Relaxed point defects in Bi4SeS5 (C2/m)

Each is one defect in a periodic cell, named by the atoms that it adds and removes. Nearby atoms may have rearranged, and its site needn't be the most stable one. Unless it was free, the lattice is the bulk crystal's, which may come from another functional.

One interstitial Zn atom (Bi20S25Se5Zn, charge +2), relaxed in r2SCAN+rVV10:
51
Lattice="8.806 -6.0979 -0.2434 -2.0208 -8.1305 7.8988 -6.7853 -6.0979 -7.6554" pbc="T T T"
S -0.978 -10.152 -6.776
Bi 1.493 -10.121 -5.807
Bi -6.984 -8.12 -5.445
S -4.45 -8.015 -5.004
S 0.494 -12.146 -4.121
S 1.255 -8.177 -3.906
S -7.372 -10.034 -3.573
S -2.257 -14.223 -2.726
S -2.22 -10.072 -2.589
S -2.264 -6.186 -2.587
Bi 0.295 -14.183 -2.274
Bi 0.332 -10.204 -2.198
Bi 0.294 -6.092 -2.218
S 3.229 -14.035 -1.263
S -5.622 -12.23 -1.089
S 3.17 -10.118 -1.093
S 3.14 -6.059 -1.074
Bi 5.849 -6.029 -1.071
Bi -2.94 -16.214 -0.934
Bi 5.827 -10.133 -0.908
Bi -2.959 -12.216 -0.824
Bi -2.915 -8.032 -0.769
Se -0.031 -16.241 -0.001
Se 0.038 -12.183 0.027
Se 0.078 -8.107 0.098
Se 0.109 -4.056 0.053
Bi 3.015 -12.185 0.826
Bi -5.883 -10.142 0.79
Bi 3.022 -8.086 0.873
S 5.758 -8.08 0.904
Bi 2.951 -4.037 0.885
Bi -5.779 -14.184 0.964
S -3.105 -14.252 1.124
S -3.094 -5.984 1.248
S -3.232 -10.292 1.301
Bi -0.221 -14.295 2.116
Bi -0.203 -10.111 2.103
Bi -0.246 -6.044 2.196
S 2.307 -14.315 2.581
S 2.246 -10.147 2.739
S 2.271 -6.065 2.728
S -6.181 -12.146 2.753
Zn -3.986 -11.431 3.269
S -1.695 -12.231 3.824
S -1.363 -8.138 3.812
S 4.556 -12.173 4.945
S -4.146 -10.189 5.253
Bi 7.101 -12.275 5.411
Bi -1.533 -10.136 5.689
S 1.168 -10.314 6.676
Se -1.998 -8.078 7.808

One interstitial Zn atom (Bi20S25Se5Zn), loosely relaxed in r2SCAN+rVV10:
51
Lattice="8.806 -6.0979 -0.2434 -2.0208 -8.1305 7.8988 -6.7853 -6.0979 -7.6554" pbc="T T T"
S -1.26 -10.175 -6.742
Bi -7.126 -8.311 -5.419
Bi 1.436 -10.461 -5.324
S -4.469 -8.415 -5.145
S 3.917 -9.742 -4.743
S 0.912 -7.809 -4.048
S 1.693 -12.62 -3.796
S -7.587 -10.284 -3.649
Zn 3.422 -7.737 -3.643
S -2.305 -10.165 -2.819
S -2.318 -6.07 -2.78
S -2.268 -14.269 -2.696
Bi 0.278 -10.064 -2.463
Bi 0.213 -5.972 -2.247
Bi 0.288 -14.353 -2.11
S 3.273 -6.493 -1.646
S 3.069 -10.301 -1.256
Bi 5.805 -10.183 -1.171
S 3.096 -14.37 -1.101
Bi 5.861 -6.153 -1.056
Bi -2.946 -12.17 -0.918
Bi -2.956 -8.184 -0.899
Bi -2.925 -16.272 -0.828
S -5.713 -12.224 -0.817
Se -0.009 -12.138 -0.215
Se -0.025 -8.038 -0.164
Se -0.109 -3.996 -0.147
Se -0.038 -16.367 0.019
Se 0.005 -0.061 0.007
Bi 2.957 -12.152 0.683
Bi 2.959 -8.211 0.686
Bi 2.898 -4.083 0.697
S 5.631 -8.175 0.906
Bi -5.849 -14.271 1.026
S -3.151 -6.058 1.033
S -3.142 -14.191 1.083
Bi -5.896 -10.155 1.099
S -3.117 -10.133 1.084
Bi -0.483 -13.992 2.051
Bi -0.342 -10.062 2.144
Bi -0.343 -6.163 2.108
S 2.267 -10.137 2.538
S 2.285 -6.103 2.452
S 2.112 -14.201 2.656
S -0.826 -12.095 3.913
S -0.599 -8.104 3.954
S 4.514 -12.207 4.988
S -4.282 -10.069 5.157
Bi 7.047 -12.196 5.568
Bi -1.742 -10.054 5.767
S 1.111 -9.917 6.748

One interstitial Zn atom (Bi20S25Se5Zn, charge +1, atomic moments summing to 0.7 μB), loosely relaxed in r2SCAN+rVV10:
51
Lattice="8.806 -6.0979 -0.2434 -2.0208 -8.1305 7.8988 -6.7853 -6.0979 -7.6554" pbc="T T T"
Se -6.753 -6.123 -7.62
S -1.258 -10.162 -6.762
Bi 1.548 -10.271 -5.627
Bi -7.186 -8.247 -5.458
S -4.515 -8.374 -5.123
S 4.033 -9.782 -4.874
S 1.013 -8.021 -4.052
S 1.369 -12.389 -3.902
Zn 3.497 -7.82 -3.659
S -7.462 -10.282 -3.619
S -2.32 -10.202 -2.756
S -2.31 -6.093 -2.805
S -2.285 -14.235 -2.696
Bi 0.201 -10.177 -2.259
Bi 0.193 -6.031 -2.248
Bi 0.235 -14.257 -2.137
S 3.297 -6.549 -1.674
S 3.091 -10.313 -1.242
Bi 5.83 -10.191 -1.162
S 3.087 -14.295 -1.148
Bi 5.88 -6.152 -1.095
Bi -3.015 -12.191 -0.859
Bi -3.006 -8.16 -0.892
Bi -2.96 -16.27 -0.831
S -5.723 -12.228 -0.8
Se -0.026 -12.173 -0.154
Se -0.023 -8.131 -0.23
Se -0.086 -4.027 -0.174
Se -0.047 -16.312 -0.002
Bi 2.965 -12.162 0.705
Bi 2.93 -8.211 0.659
Bi 2.865 -4.043 0.721
S 5.632 -8.2 0.871
S -3.136 -6.079 1.042
Bi -5.837 -14.27 1.072
S -3.137 -14.23 1.108
Bi -5.874 -10.134 1.058
S -3.126 -10.115 1.1
Bi -0.497 -14.058 2.14
Bi -0.318 -10.047 2.208
Bi -0.317 -6.11 2.189
S 2.29 -6.102 2.446
S 2.278 -10.126 2.541
S 2.1 -14.234 2.681
S -0.786 -12.067 3.978
S -0.523 -8.079 4.024
S 4.524 -12.202 4.963
S -4.286 -10.102 5.145
Bi 7.043 -12.181 5.548
Bi -1.743 -10.085 5.752
S 1.093 -9.928 6.778
